Relaxed structures: ZrS2 on phosphorene

In the stack, the two sheets are strained by up to about 3% to share a cell.

The stack (P48S30Zr15), relaxed in r2SCAN+rVV10:
93
Lattice="9.7869 0 0 3.3775 18.1957 0 0 0 22.3528" pbc="T T F"
P 3.268 0.405 6.992
P 6.531 0.405 6.997
P 9.793 0.404 6.998
P 1.639 1.87 6.999
P 4.901 1.869 7
P 8.163 1.87 6.996
P 3.298 4.953 6.992
P 6.559 4.954 6.986
P 9.822 4.954 6.998
P 1.668 6.419 6.997
P 4.93 6.418 6.994
P 8.192 6.418 6.995
P 3.327 9.503 7
P 6.588 9.501 6.992
P 9.85 9.503 6.994
P 4.96 10.967 6.994
P 8.221 10.967 6.988
P 11.483 10.968 6.998
P 3.355 14.051 6.997
P 6.619 14.051 6.997
P 9.88 14.051 6.996
P 4.988 15.516 6.999
P 8.252 15.515 6.99
P 11.513 15.517 6.991
P 1.653 2.676 9.095
P 4.914 2.679 9.094
P 8.173 2.676 9.088
P 6.547 4.146 9.076
P 9.808 4.143 9.092
P 3.285 4.151 9.085
P 1.68 7.227 9.092
P 4.946 7.225 9.088
P 8.204 7.224 9.089
P 3.314 8.695 9.095
P 6.575 8.698 9.085
P 9.835 8.693 9.086
P 4.974 11.778 9.087
P 8.236 11.771 9.08
P 11.496 11.773 9.093
P 3.343 13.244 9.092
P 6.607 13.243 9.092
P 9.865 13.243 9.092
P 5.001 16.325 9.093
P 8.262 16.325 9.079
P 11.525 16.319 9.083
P 3.37 17.794 9.092
P 6.636 17.795 9.082
P 9.897 17.789 9.088
S 5.895 0.977 12.477
S 9.387 2.19 12.477
S 3.084 3.402 12.481
S 6.57 4.616 12.481
S 10.062 5.83 12.476
S 3.759 7.041 12.478
S 7.248 8.255 12.481
S 10.737 9.47 12.477
S 4.434 10.679 12.478
S 7.923 11.895 12.482
S 11.41 13.108 12.478
S 5.111 14.318 12.474
S 8.6 15.533 12.48
S 12.084 16.747 12.482
S 5.787 17.959 12.479
Zr 0.312 0.173 13.911
Zr 3.799 1.383 13.911
Zr 7.283 2.595 13.91
Zr 0.985 3.809 13.912
Zr 4.474 5.024 13.915
Zr 7.963 6.233 13.909
Zr 1.66 7.449 13.91
Zr 5.146 8.662 13.913
Zr 8.638 9.873 13.915
Zr 2.338 11.085 13.91
Zr 5.824 12.302 13.912
Zr 9.311 13.515 13.912
Zr 3.013 14.725 13.911
Zr 6.499 15.938 13.911
Zr 9.986 17.153 13.914
S 7.999 0.579 15.342
S 1.698 1.791 15.343
S 5.184 3.002 15.342
S 8.674 4.215 15.342
S 2.374 5.429 15.342
S 5.863 6.645 15.34
S 9.347 7.856 15.342
S 3.048 9.067 15.344
S 6.536 10.282 15.341
S 10.024 11.496 15.341
S 3.725 12.709 15.342
S 7.211 13.921 15.343
S 10.7 15.133 15.343
S 4.4 16.347 15.341
S 7.887 17.559 15.342
